Relaxed structures from a DFT study of the aqueous half-reaction [RuO2F2(H2O)2] + 2 e⁻ ⇌ [RuF2(OH)4]²⁻

They can include metastable forms and fragments. Learned potentials proposed many of the starting structures.

A dissolved species (2 F, 4 H, 4 O and 1 Ru atoms, charge -2, triplet), relaxed in B3LYP-D4 in a continuum of water:
11
pbc="F F F"
Ru -0.294 -0.096 0.071
F -1.966 0.037 -1.076
F -0.932 -1.891 0.616
O -1.279 0.74 1.59
O 0.245 1.682 -0.514
O 1.286 -0.311 1.227
O 0.706 -0.904 -1.455
H 2.001 -0.706 0.703
H 0.112 -0.949 -2.221
H 0.81 1.59 -1.298
H -0.689 0.807 2.357

A dissolved species (2 F, 4 H, 4 O and 1 Ru atoms, charge -2, triplet), relaxed in B3LYP-D4 in a continuum of water:
11
pbc="F F F"
Ru 0.179 0.307 0.165
F 1.162 2.083 0.107
F 0.255 0.446 2.14
O 1.954 -0.606 0.146
O 0.175 0.239 -1.781
O -1.549 1.306 0.134
O -0.846 -1.368 0.328
H 1.861 -1.566 0.251
H -0.66 0.618 -2.099
H -2.277 0.677 0.253
H -0.252 -2.135 0.356

A dissolved species (2 F, 4 H, 4 O and 1 Ru atoms, charge -2, triplet), relaxed in B3LYP-D4 in a continuum of water:
11
pbc="F F F"
Ru -0.118 0.129 -0.118
F -1.198 0.538 1.456
F 0.974 -0.292 -1.68
O -1.775 -0.048 -1.218
O 1.542 0.42 0.956
O -0.248 -1.821 0.303
O -0.087 2.065 -0.606
H -2.085 -0.965 -1.166
H 1.835 -0.404 1.376
H 0.473 -2.101 0.887
H 0.686 2.478 -0.19

A dissolved species (2 F, 4 H, 4 O and 1 Ru atoms, charge -2, singlet), relaxed in B3LYP-D4 in a continuum of water:
11
pbc="F F F"
Ru -0.117 -0.103 -0.202
F -1.136 -1.099 -1.724
F -0.592 -1.443 1.31
O 0.37 1.179 -1.507
O 0.913 0.949 1.208
O 1.326 -1.342 -0.484
O -1.807 0.66 0.308
H -0.019 0.908 -2.358
H 0.811 0.452 2.034
H 1.969 -1.259 0.242
H -1.716 1.096 1.173

A dissolved species (2 F, 2 H, 3 O and 1 Ru atoms, charge -2, singlet), relaxed in B3LYP-D4 in a continuum of water:
8
pbc="F F F"
Ru 0.15 0.102 0.178
F 0.675 -1.802 0.753
F -0.438 1.964 -0.469
O -1.632 -0.327 0.692
O 1.205 0.817 1.428
O 0.912 -0.161 -1.545
H -1.631 -1.242 1.028
H 0.757 0.649 -2.064

A dissolved species (2 F, 4 H, 4 O and 1 Ru atoms, charge -2, singlet), relaxed in B3LYP-D4 in a continuum of water:
11
pbc="F F F"
Ru 0 0 0
F -0.979 0.196 1.784
F 0.979 -0.196 -1.784
O -1.729 -0.164 -0.895
O 1.729 0.163 0.896
O 0.042 -1.933 0.279
O -0.041 1.933 -0.279
H -2.435 -0.116 -0.229
H 2.435 0.116 0.229
H -0.412 -2.138 1.114
H 0.412 2.138 -1.114

A dissolved species (2 F, 4 H, 4 O and 1 Ru atoms, charge -2, singlet), relaxed in B3LYP-D4 in a continuum of water:
11
pbc="F F F"
Ru 0.048 -0.159 -0.265
F 1.645 0.873 -1.096
F -0.279 -1.092 -2.098
O 0.327 0.698 1.574
O -1.414 -1.103 0.46
O -0.932 1.377 -0.89
O 1.425 -1.426 0.181
H -1.134 1.253 -1.833
H 1.807 -1.198 1.046
H -1.51 -0.835 1.393
H 0.017 1.614 1.529

A dissolved species (2 F, 2 H, 3 O and 1 Ru atoms, charge -2, singlet), relaxed in B3LYP-D4 in a continuum of water:
8
pbc="F F F"
Ru -0.199 -0.144 -0.25
F -1.073 0.587 -1.964
F 0.711 -0.784 1.48
O 1.526 0.236 -0.958
O -0.86 -1.776 -0.551
O -1.26 1.033 0.804
H 2.194 -0.039 -0.304
H -1.039 0.887 1.742

A dissolved species with 12 outer waters (2 F, 28 H, 16 O and 1 Ru atoms, charge -2, triplet), relaxed in B3LYP-D4 in a continuum of water:
47
pbc="F F F"
Ru -0.45 -0.314 -0.584
F -1.993 -0.136 -1.878
F -1.222 -2.043 0.045
O -1.508 0.682 0.763
O 0.264 1.358 -1.24
O 0.971 -0.557 0.761
O 0.588 -1.345 -1.963
H 1.71 -1.084 0.395
H -0.014 -1.875 -2.529
H 0.942 1.21 -1.933
H -0.936 1.079 1.438
O 1.571 1.397 2.49
H 1.404 0.649 1.852
H 2.507 1.325 2.727
O 3.168 4.52 -0.449
H 3.902 3.888 -0.413
H 2.382 4.024 -0.089
O 0.987 3.262 0.52
H 1.24 2.704 1.292
H 0.698 2.592 -0.155
O -2.59 -2.567 3.017
H -1.641 -2.287 3.021
H -2.842 -2.608 3.951
O -1.235 -2.914 -3.521
H -0.877 -3.772 -3.792
H -1.914 -3.128 -2.835
O 0.059 -1.82 2.983
H 0.275 -1.195 3.691
H 0.366 -1.37 2.15
O -3.793 -0.456 1.601
H -2.956 0.008 1.324
H -3.463 -1.23 2.11
O -4.404 -0.957 -1.082
H -3.554 -0.593 -1.428
H -4.303 -0.852 -0.107
O -2.979 -3.374 -1.418
H -3.665 -2.67 -1.402
H -2.295 -2.989 -0.821
O 2.108 0.416 -3.235
H 2.993 0.345 -2.847
H 1.594 -0.345 -2.842
O 3.675 6.771 1.055
H 3.495 5.942 0.547
H 3.562 6.519 1.983
O 2.725 -2.303 -0.726
H 3.494 -1.871 -1.126
H 1.952 -2.038 -1.301

A dissolved species with 12 outer waters (2 F, 28 H, 16 O and 1 Ru atoms, charge -2, triplet), relaxed in B3LYP-D4 in a continuum of water:
47
pbc="F F F"
Ru -0.772 -0.546 -0.163
F -2.5 -0.236 -1.183
F -1.219 -2.48 -0.19
O -1.81 -0.358 1.53
O -0.434 1.358 -0.206
O 0.851 -0.968 0.875
O 0.268 -0.785 -1.859
H 1.499 -1.434 0.306
H -0.334 -0.829 -2.624
H 0.254 1.586 -0.874
H -1.278 -0.664 2.289
O 0.12 -1.692 3.348
H 0.511 -1.512 2.453
H 0.593 -1.094 3.945
O 1.62 1.559 -2.094
H 2.334 1.569 -1.42
H 1.282 0.629 -2.114
O 3.547 1.625 -0.06
H 3.075 1.459 0.804
H 4.084 2.42 0.073
O -2.601 3.017 -0.329
H -1.81 2.422 -0.366
H -2.235 3.914 -0.357
O -1.485 -3.744 -2.528
H -0.599 -4.015 -2.811
H -1.347 -3.313 -1.652
O 4.634 -0.596 -1.252
H 4.298 0.226 -0.82
H 4.86 -0.328 -2.155
O 2.169 0.992 2.168
H 1.686 0.249 1.716
H 1.463 1.66 2.312
O -4.24 -1.511 1.612
H -4.753 -0.96 2.22
H -3.342 -1.081 1.582
O -2.823 2.034 2.344
H -2.886 2.505 1.487
H -2.48 1.144 2.074
O 2.399 -2.273 -1.18
H 3.185 -1.687 -1.264
H 1.655 -1.777 -1.606
O -2.131 -1.219 -3.637
H -2.383 -0.809 -2.776
H -1.943 -2.151 -3.393
O 0.005 2.765 2.069
H -0.122 2.29 1.208
H -0.864 2.637 2.496
